Relaxed structures: Pm-3m ZrIr3(100) on Fm-3m ZrN(100)

5 cells of ZrIr3(100) on 8 of ZrN(100), with [02-1] along [001]; the film is strained by +3.9% and +3.9% in the plane and −3.0% along its normal. The learned potential PET-MAD placed the film on the substrate, for up to three pairs of terminations. DFT then relaxed up to 6 Å on each side of the interface, with the rest of the substrate held and the rest of the film rigid, and the same atoms of each slab alone.

The interface (45 Ir, 48 N and 63 Zr atoms), relaxed in r2SCAN+rVV10:
156
Lattice="6.4773 6.4773 0 -6.4773 6.4773 0 0 0 38.4" pbc="T T F"
N -3.234 3.24 7.451
N 0.004 3.24 7.451
N -6.473 6.478 7.451
N -3.234 6.478 7.451
N 0.004 6.478 7.451
N 3.243 6.478 7.451
N -3.234 9.717 7.451
N 0.004 9.717 7.451
Zr -1.618 1.62 7.654
Zr 1.621 1.62 7.654
Zr -4.856 4.858 7.654
Zr -1.618 4.858 7.654
Zr 1.621 4.858 7.654
Zr 4.86 4.858 7.654
Zr -1.618 8.097 7.654
Zr 1.621 8.097 7.654
N -1.617 1.619 9.806
Zr -0.001 3.237 9.839
Zr 3.238 3.237 9.839
N -4.856 4.857 9.806
N -1.617 4.857 9.806
N 1.621 4.857 9.806
Zr -3.239 6.476 9.839
Zr 0 6.476 9.839
Zr 3.238 6.476 9.839
Zr 6.477 6.476 9.839
N -4.856 8.096 9.806
N -1.617 8.096 9.806
N 1.621 8.096 9.806
Zr -0.001 9.715 9.839
Zr 3.238 9.715 9.839
N -1.617 11.335 9.806
N 0 0 12.115
Zr -1.619 1.619 12.115
Zr 1.619 1.619 12.115
N -3.239 3.239 12.115
N 0 3.239 12.115
N 3.239 3.239 12.115
Zr -4.858 4.858 12.115
Zr -1.619 4.858 12.115
Zr 1.619 4.858 12.115
Zr 4.858 4.858 12.115
N -3.239 6.477 12.115
N 0 6.477 12.115
N 3.239 6.477 12.115
Zr -1.619 8.097 12.115
Zr 1.619 8.097 12.115
N 0 9.716 12.115
Zr 0 0 14.405
N -1.619 1.619 14.405
N 1.619 1.619 14.405
Zr -3.239 3.239 14.405
Zr 0 3.239 14.405
Zr 3.239 3.239 14.405
N -4.858 4.858 14.405
N -1.619 4.858 14.405
N 1.619 4.858 14.405
N 4.858 4.858 14.405
Zr -3.239 6.477 14.405
Zr 0 6.477 14.405
Zr 3.239 6.477 14.405
N -1.619 8.097 14.405
N 1.619 8.097 14.405
Zr 0 9.716 14.405
Zr -1.617 1.622 16.724
Zr 1.619 1.62 16.716
Zr -4.861 4.861 16.724
Zr 1.621 4.855 16.724
Zr -1.623 8.095 16.724
Zr 1.619 8.097 16.716
N -3.233 3.242 16.771
N -0.002 3.249 16.778
Zr -1.62 4.858 16.764
Zr 4.857 4.858 16.764
N -3.237 6.467 16.777
N -0.006 6.474 16.77
N 3.242 6.472 16.771
N 6.467 6.476 16.777
N -3.229 9.718 16.778
N -0.004 9.722 16.771
N 1.619 1.619 18.811
N 1.618 8.097 18.824
N 1.623 4.864 18.863
N -1.614 8.092 18.862
N 4.852 8.101 18.863
N 1.615 11.329 18.862
N -1.62 4.858 18.994
N 4.857 4.858 18.994
Zr 3.154 6.433 19.238
Zr -0.045 6.561 19.237
Zr 3.282 9.632 19.239
Zr 0.083 9.761 19.238
Zr -0.047 0.095 19.27
Zr 0.095 3.285 19.272
Zr -3.334 6.431 19.272
Zr -3.192 9.621 19.273
Ir -1.625 4.861 21.194
Ir 4.852 4.859 21.194
Ir -0.326 2.196 21.579
Ir 2.187 3.559 21.579
Ir -5.44 6.161 21.581
Ir 1.017 6.177 21.587
Ir -2.928 7.524 21.581
Ir 3.533 7.503 21.587
Ir -0.309 8.693 21.585
Ir 2.207 10.019 21.585
Ir -2.259 2.994 23.301
Ir 2.985 5.491 23.3
Ir -0.996 6.726 23.3
Ir 0.239 10.705 23.301
Ir 1.611 1.622 23.353
Zr 0.239 4.227 23.372
Zr -3.493 5.491 23.372
Zr 5.483 6.726 23.372
Zr 1.611 8.099 23.415
Zr -2.259 9.472 23.372
Ir -0.337 2.26 25.256
Ir 2.25 3.57 25.256
Ir -1.628 4.86 25.29
Ir 4.851 4.859 25.29
Ir -5.505 6.15 25.256
Ir 0.965 6.14 25.263
Ir -2.917 7.459 25.256
Ir 3.57 7.452 25.263
Ir -0.347 8.746 25.263
Ir 2.259 10.057 25.263
Zr 0.313 4.213 27.139
Zr -3.574 5.508 27.139
Zr 5.495 6.804 27.139
Zr 1.608 8.099 27.139
Zr -2.278 9.395 27.139
Ir 1.613 1.621 27.184
Ir -2.273 2.917 27.184
Ir 2.909 5.507 27.184
Ir -0.977 6.803 27.184
Ir 0.318 10.689 27.184
Ir -0.327 2.264 29.12
Ir 2.262 3.564 29.123
Ir -1.625 4.86 29.123
Ir 4.855 4.855 29.12
Ir -5.511 6.155 29.123
Ir 0.968 6.151 29.12
Ir -2.918 7.446 29.12
Ir 3.557 7.451 29.123
Ir -0.329 8.746 29.123
Ir 2.264 10.037 29.12
Ir -2.268 2.911 30.922
Ir 2.914 5.502 30.922
Ir -0.972 6.798 30.922
Ir -4.859 8.093 30.922
Ir 0.323 10.684 30.922
Zr 0.315 4.213 30.965
Zr -3.571 5.508 30.965
Zr 5.497 6.804 30.965
Zr 1.611 8.099 30.965
Zr -2.276 9.395 30.965

The strained slab of Pm-3m ZrIr3(100) alone (45 Ir and 15 Zr atoms), relaxed in r2SCAN+rVV10:
60
Lattice="6.4773 6.4773 0 -6.4773 6.4773 0 0 0 22.4" pbc="T T F"
Ir -0.336 2.271 6.508
Ir 2.255 3.565 6.508
Ir -1.632 4.861 6.508
Ir 4.846 4.862 6.508
Ir -5.518 6.156 6.508
Ir 0.959 6.157 6.508
Ir -2.927 7.453 6.508
Ir 3.55 7.452 6.508
Ir -0.336 8.747 6.508
Ir 2.255 10.044 6.508
Ir 1.607 1.622 8.258
Ir -2.279 2.918 8.258
Zr 0.312 4.214 8.278
Zr -3.575 5.509 8.278
Ir 2.903 5.509 8.258
Ir -0.984 6.804 8.258
Zr 5.494 6.805 8.278
Zr 1.607 8.1 8.278
Zr -2.279 9.396 8.278
Ir 0.312 10.691 8.258
Ir -0.335 2.27 10.22
Ir 2.254 3.566 10.22
Ir -1.632 4.862 10.22
Ir 4.846 4.861 10.22
Ir -5.518 6.157 10.22
Ir 0.96 6.157 10.22
Ir -2.926 7.452 10.22
Ir 3.55 7.453 10.22
Ir -0.336 8.748 10.22
Ir 2.255 10.043 10.22
Ir 1.609 1.623 12.111
Ir -2.277 2.918 12.111
Zr 0.308 4.214 12.065
Zr -3.578 5.51 12.065
Ir 2.905 5.509 12.111
Ir -0.982 6.804 12.111
Zr 5.49 6.805 12.065
Zr 1.604 8.101 12.065
Zr -2.282 9.396 12.065
Ir 0.314 10.691 12.111
Ir -0.331 2.266 14.047
Ir 2.257 3.566 14.049
Ir -1.629 4.862 14.049
Ir 4.851 4.857 14.047
Ir -5.515 6.157 14.049
Ir 0.964 6.152 14.047
Ir -2.922 7.448 14.047
Ir 3.553 7.452 14.049
Ir -0.334 8.748 14.049
Ir 2.26 10.039 14.047
Ir 1.614 1.617 15.849
Ir -2.272 2.913 15.849
Ir 2.91 5.504 15.849
Ir -0.977 6.799 15.849
Ir 0.319 10.685 15.849
Zr 0.311 4.215 15.891
Zr -3.575 5.51 15.891
Zr 5.493 6.806 15.891
Zr 1.607 8.101 15.891
Zr -2.28 9.396 15.891

The interface (45 Ir, 48 N and 63 Zr atoms), relaxed in r2SCAN+rVV10:
156
Lattice="6.4773 6.4773 0 -6.4773 6.4773 0 0 0 38.4" pbc="T T F"
N -3.234 3.24 7.46
N 0.004 3.24 7.46
N -6.473 6.478 7.46
N -3.234 6.478 7.46
N 0.004 6.478 7.46
N 3.243 6.478 7.46
N -3.234 9.717 7.46
N 0.004 9.717 7.46
Zr -1.618 1.62 7.663
Zr 1.621 1.62 7.663
Zr -4.856 4.858 7.663
Zr -1.618 4.858 7.663
Zr 1.621 4.858 7.663
Zr 4.86 4.858 7.663
Zr -1.618 8.097 7.663
Zr 1.621 8.097 7.663
N -1.617 1.619 9.815
Zr -0.001 3.237 9.848
Zr 3.238 3.237 9.848
N -4.856 4.857 9.815
N -1.617 4.857 9.815
N 1.621 4.857 9.815
Zr -3.239 6.476 9.848
Zr 0 6.476 9.848
Zr 3.238 6.476 9.848
Zr 6.477 6.476 9.848
N -4.856 8.096 9.815
N -1.617 8.096 9.815
N 1.621 8.096 9.815
Zr -0.001 9.715 9.848
Zr 3.238 9.715 9.848
N -1.617 11.335 9.815
N 0 0 12.124
Zr -1.619 1.619 12.124
Zr 1.619 1.619 12.124
N -3.239 3.239 12.124
N 0 3.239 12.124
N 3.239 3.239 12.124
Zr -4.858 4.858 12.124
Zr -1.619 4.858 12.124
Zr 1.619 4.858 12.124
Zr 4.858 4.858 12.124
N -3.239 6.477 12.124
N 0 6.477 12.124
N 3.239 6.477 12.124
Zr -1.619 8.097 12.124
Zr 1.619 8.097 12.124
N 0 9.716 12.124
Zr 0 0 14.414
N -1.619 1.619 14.414
N 1.619 1.619 14.414
Zr -3.239 3.239 14.414
Zr 0 3.239 14.414
Zr 3.239 3.239 14.414
N -4.858 4.858 14.414
N -1.619 4.858 14.414
N 1.619 4.858 14.414
N 4.858 4.858 14.414
Zr -3.239 6.477 14.414
Zr 0 6.477 14.414
Zr 3.239 6.477 14.414
N -1.619 8.097 14.414
N 1.619 8.097 14.414
Zr 0 9.716 14.414
Zr 1.619 1.619 16.701
Zr 1.584 4.812 16.711
Zr -4.82 4.904 16.711
Zr 4.859 4.859 16.713
Zr -1.572 8.06 16.711
Zr 1.62 8.097 16.701
Zr 4.813 8.133 16.712
N -0.025 3.225 16.787
N -3.251 3.265 16.787
Zr -1.618 4.857 16.77
N 3.225 6.448 16.753
N -3.211 6.49 16.787
N 0.014 6.451 16.787
N 6.449 6.492 16.753
N -3.208 9.702 16.752
N 0.015 9.745 16.752
N -4.856 8.097 18.809
N 1.62 8.097 18.808
N 1.669 4.697 18.979
N -4.904 5.019 18.979
Zr 3.141 6.356 19.015
Zr 6.358 6.575 19.015
N 4.699 8.048 18.98
N -1.457 8.144 18.978
Zr -3.116 9.617 19.012
Zr 0.099 9.837 19.012
N -1.618 11.335 18.985
N -1.617 4.857 19.088
Zr 0.021 3.178 19.225
Zr -3.254 6.537 19.223
Zr 0.061 6.496 19.223
Zr 3.179 9.698 19.225
Ir -1.615 11.334 21.122
Zr -1.613 4.857 21.559
Ir -0.251 2.292 21.704
Zr 2.172 3.692 21.675
Zr -5.392 6.017 21.671
Ir 0.955 6.215 21.701
Ir -2.968 7.421 21.701
Zr 3.708 7.553 21.671
Zr -0.445 8.639 21.675
Ir 2.303 9.975 21.705
Ir 3.001 5.526 23.412
Ir 5.537 6.723 23.413
Ir -2.278 9.466 23.413
Ir 0.258 10.665 23.414
Ir -2.239 2.948 23.483
Ir 0.298 4.228 23.483
Ir -3.519 5.487 23.483
Ir -0.979 6.765 23.483
Ir -4.848 8.094 23.453
Ir 1.63 8.094 23.453
Ir -0.304 2.255 25.414
Zr 2.284 3.572 25.395
Zr -1.609 4.857 25.44
Zr -5.503 6.141 25.395
Ir 0.993 6.161 25.414
Zr 3.584 7.44 25.395
Ir -2.914 7.458 25.414
Zr -0.325 8.75 25.395
Ir 2.267 10.028 25.414
Ir -1.609 11.334 25.413
Ir -2.256 2.913 27.274
Ir 0.333 4.208 27.274
Ir -3.553 5.504 27.274
Ir 2.926 5.504 27.274
Ir -0.961 6.8 27.274
Ir 5.515 6.799 27.274
Ir -4.847 8.095 27.274
Ir 1.629 8.095 27.274
Ir -2.258 9.39 27.274
Ir 0.335 10.686 27.274
Zr 2.28 3.564 29.196
Zr -1.606 4.86 29.196
Zr -5.492 6.155 29.196
Zr 3.576 7.451 29.196
Zr -0.31 8.746 29.196
Ir -0.314 2.265 29.253
Ir 0.981 6.152 29.253
Ir -2.905 7.447 29.253
Ir 2.277 10.038 29.253
Ir -1.609 11.334 29.253
Ir -2.255 2.917 30.97
Ir 0.338 4.204 30.97
Ir -3.548 5.5 30.97
Ir 2.927 5.508 30.97
Ir -0.96 6.804 30.97
Ir 5.52 6.795 30.97
Ir -4.846 8.099 30.97
Ir 1.634 8.091 30.97
Ir -2.253 9.386 30.97
Ir 0.336 10.69 30.97

The strained slab of Pm-3m ZrIr3(100) alone (45 Ir and 15 Zr atoms), relaxed in r2SCAN+rVV10:
60
Lattice="6.4773 6.4773 0 -6.4773 6.4773 0 0 0 22.4" pbc="T T F"
Ir -0.306 2.264 6.622
Zr 2.281 3.564 6.566
Zr -1.605 4.859 6.566
Zr -5.492 6.154 6.566
Ir 0.989 6.151 6.622
Ir -2.897 7.446 6.622
Zr 3.577 7.45 6.566
Zr -0.31 8.745 6.566
Ir 2.285 10.037 6.622
Ir -1.601 11.332 6.622
Ir -2.25 2.913 8.371
Ir 0.34 4.209 8.371
Ir -3.547 5.504 8.371
Ir 2.932 5.504 8.371
Ir -0.955 6.8 8.371
Ir 5.521 6.8 8.371
Ir -4.841 8.095 8.371
Ir 1.635 8.095 8.371
Ir -2.251 9.391 8.371
Ir 0.341 10.686 8.371
Ir -0.307 2.266 10.338
Zr 2.283 3.562 10.332
Zr -1.603 4.857 10.332
Zr -5.489 6.153 10.332
Ir 0.988 6.152 10.338
Ir -2.898 7.447 10.338
Zr 3.579 7.448 10.332
Zr -0.307 8.744 10.332
Ir 2.284 10.038 10.338
Ir -1.603 11.334 10.338
Ir -2.25 2.914 12.196
Ir 0.34 4.209 12.196
Ir -3.547 5.504 12.196
Ir 2.932 5.505 12.196
Ir -0.954 6.8 12.196
Ir 5.521 6.8 12.196
Ir -4.841 8.096 12.196
Ir 1.635 8.095 12.196
Ir -2.251 9.39 12.196
Ir 0.341 10.687 12.196
Zr 2.287 3.565 14.118
Zr -1.6 4.86 14.118
Zr -5.486 6.155 14.118
Zr 3.582 7.451 14.118
Zr -0.304 8.746 14.118
Ir -0.308 2.266 14.174
Ir 0.988 6.152 14.174
Ir -2.898 7.448 14.174
Ir 2.283 10.039 14.174
Ir -1.603 11.334 14.174
Ir -2.249 2.918 15.891
Ir 0.345 4.205 15.892
Ir -3.542 5.5 15.892
Ir 2.933 5.509 15.891
Ir -0.953 6.804 15.891
Ir 5.527 6.795 15.892
Ir -4.84 8.1 15.891
Ir 1.64 8.091 15.892
Ir -2.246 9.386 15.892
Ir 0.342 10.691 15.891
